Relaxed structures: Si0.15625Ge0.84375/Si0.78125Ge0.21875 on Si0.5Ge0.5(001)

Each layer is strained to the substrate's lattice, and an alloy is one quasirandom cell.

A superlattice of the two layers (Ge49Si47), relaxed in r2SCAN:
96
Lattice="7.8362 0 0 0 7.8362 0 0 0 33.2629" pbc="T T T"
Ge 3.929 0.008 0.683
Si 7.824 0.017 0.698
Ge 3.93 3.909 0.684
Ge 7.823 3.899 0.687
Ge 1.933 0.007 2.088
Ge 5.902 0.04 2.125
Ge 1.957 3.911 2.107
Ge 5.878 3.878 2.146
Ge 1.975 1.955 3.548
Ge 1.945 5.881 3.521
Ge 5.891 5.881 3.525
Si 5.863 1.954 3.562
Si 3.941 1.955 4.917
Ge 3.917 5.881 4.931
Ge 7.812 1.959 4.966
Ge 0 5.877 4.986
Ge 3.921 0.03 6.333
Ge 3.922 3.888 6.332
Si 7.834 0.004 6.355
Si 7.834 3.914 6.354
Ge 1.935 0.007 7.747
Ge 5.903 0.003 7.752
Ge 1.931 3.911 7.752
Ge 5.906 3.914 7.757
Ge 1.945 1.956 9.194
Ge 5.891 1.955 9.194
Ge 1.949 5.88 9.189
Ge 5.888 5.88 9.189
Ge 0 1.933 10.647
Ge 3.918 1.958 10.605
Ge 3.922 5.877 10.61
Ge 7.833 5.902 10.653
Ge 3.921 0.002 12.044
Ge 3.922 3.915 12.044
Si 7.832 0.007 12.052
Ge 7.832 3.91 12.064
Ge 1.931 0.005 13.449
Ge 5.905 0.029 13.467
Ge 1.966 3.912 13.482
Ge 5.87 3.889 13.499
Ge 1.979 1.948 14.914
Si 5.86 1.95 14.898
Ge 1.951 5.886 14.892
Ge 5.886 5.885 14.888
Si 3.953 1.927 16.278
Ge 7.801 1.961 16.307
Ge 3.921 5.912 16.309
Ge 7.834 5.874 16.341
Si 3.932 0.036 17.684
Si 7.825 0.01 17.699
Ge 3.93 3.882 17.676
Si 7.827 3.908 17.714
Si 1.959 0.037 18.998
Si 5.88 0.005 19.044
Si 1.944 3.884 19.035
Si 5.895 3.915 19.07
Si 1.954 1.947 20.382
Si 5.884 1.953 20.396
Ge 1.961 5.892 20.368
Si 5.877 5.885 20.395
Si 3.915 1.93 21.711
Si 0.006 1.952 21.734
Si 3.936 5.907 21.743
Si 7.821 5.886 21.746
Si 3.92 0.012 23.096
Si 7.835 0.004 23.084
Si 0.023 3.916 23.064
Ge 3.894 3.909 23.075
Si 1.95 0.021 24.424
Si 5.887 0.024 24.429
Si 1.928 3.899 24.45
Ge 5.909 3.895 24.456
Si 5.91 1.927 25.811
Si 1.924 1.952 25.787
Ge 1.949 5.886 25.813
Ge 5.884 5.913 25.838
Ge 3.915 1.93 27.144
Si 0.001 1.948 27.173
Si 0.005 5.887 27.222
Si 3.911 5.904 27.195
Si 0.004 0.009 28.541
Si 7.833 3.907 28.525
Ge 3.919 3.933 28.557
Si 3.913 7.821 28.552
Si 1.956 0.021 29.877
Si 5.879 0 29.88
Si 1.923 3.895 29.894
Si 5.912 3.916 29.908
Si 5.883 1.95 31.229
Si 1.952 1.952 31.236
Si 5.891 5.884 31.236
Ge 1.943 5.882 31.254
Si 7.832 1.927 32.577
Si 3.92 1.959 32.553
Si 3.951 5.876 32.581
Si 7.801 5.907 32.627
